Relaxed structures: In0.25Al0.75As/In0.1875Al0.3125Ga0.5As0.4375P0.5625 on In0.25Al0.75As(001)

Each layer is strained to the substrate's lattice, and an alloy is one quasirandom cell.

A superlattice of the two layers (Al25As35Ga12In11P13), relaxed in r2SCAN:
96
Lattice="8.1614 0 0 0 8.1614 0 0 0 33.6773" pbc="T T T"
In 8.133 0.022 0.717
Al 4.109 0.069 0.721
Al 4.094 4.013 0.712
Al 8.154 4.053 0.682
As 2.035 4.037 2.025
As 2.139 0.034 2.119
As 6.13 4.058 2.146
As 6.023 0.017 2.258
Al 6.114 2.061 3.638
In 2.058 6.093 3.617
Al 6.104 6.096 3.578
In 2.044 2.061 3.699
As 4.201 6.106 5.106
As 8.044 6.117 5.079
As 4.193 2.047 5.165
As 8.047 2.04 5.157
Al 4.126 4.098 6.498
Al 8.108 4.104 6.499
Al 4.131 8.136 6.501
Al 8.111 8.134 6.501
As 2.047 4.178 7.797
As 2.042 8.061 7.821
As 6.106 4.084 7.935
As 6.12 8.156 7.959
In 2.063 2.053 9.324
Al 6.105 2.054 9.323
Al 2.06 6.104 9.313
Al 6.106 6.105 9.323
As 8.15 6.019 10.662
As 4.1 6.118 10.749
As 4.199 2.04 10.85
As 8.05 2.139 10.763
Al 4.135 4.105 12.195
Al 8.101 4.107 12.194
Al 4.136 8.135 12.188
In 8.094 8.131 12.19
As 2.036 4.102 13.456
As 2.135 8.141 13.541
As 6.116 4.109 13.706
As 6.013 8.141 13.775
Al 6.102 2.048 15.119
In 2.055 2.063 15.055
In 2.053 6.1 15.125
Al 6.107 6.12 15.17
As 4.145 2.045 16.595
As 8.092 2.04 16.558
As 8.077 6.131 16.635
As 4.162 6.124 16.655
Ga 0.022 0.037 17.998
Ga 4.05 0.025 18.019
Ga 4.09 4.064 17.979
Al 8.148 4.055 17.965
P 2.031 0.01 19.349
As 6.115 3.968 19.336
As 2.046 4.084 19.338
As 6.123 0.107 19.368
Ga 2.053 2.009 20.701
Al 2.022 6.165 20.705
Al 6.099 2.055 20.835
In 6.135 6.103 20.798
P 0.042 2.129 22.006
P 4.027 2.033 22.112
P 0.132 6.038 22.118
As 3.954 6.144 22.226
Al 0.1 4.049 23.414
In 0.04 0.038 23.456
Ga 4.031 0.086 23.535
Al 3.987 4.011 23.485
As 6.146 3.977 24.715
P 6.044 0.103 24.807
P 2.02 4.06 24.847
P 2.108 0.017 24.926
Ga 2.003 2.047 26.172
Ga 6.163 2.006 26.197
Ga 2.018 6.113 26.178
In 6.151 6.146 26.199
P 0.032 2.025 27.51
As 4.054 2.037 27.531
P 0.118 6.138 27.61
As 3.976 6.126 27.64
Al 0.048 4.048 28.824
Ga 0.094 0.041 28.885
Ga 4.036 4.045 28.924
Ga 3.99 0.038 28.975
As 6.147 0.1 30.194
As 6.143 3.97 30.154
As 2.023 4.062 30.313
P 2.015 0.023 30.352
In 6.157 6.1 31.627
Ga 2.039 2.017 31.701
Al 6.123 2.054 31.663
Al 2.008 6.149 31.665
P 4.105 2.036 33.009
P 8.14 2.127 32.955
P 0.088 6.029 33.044
As 4.005 6.128 33.104
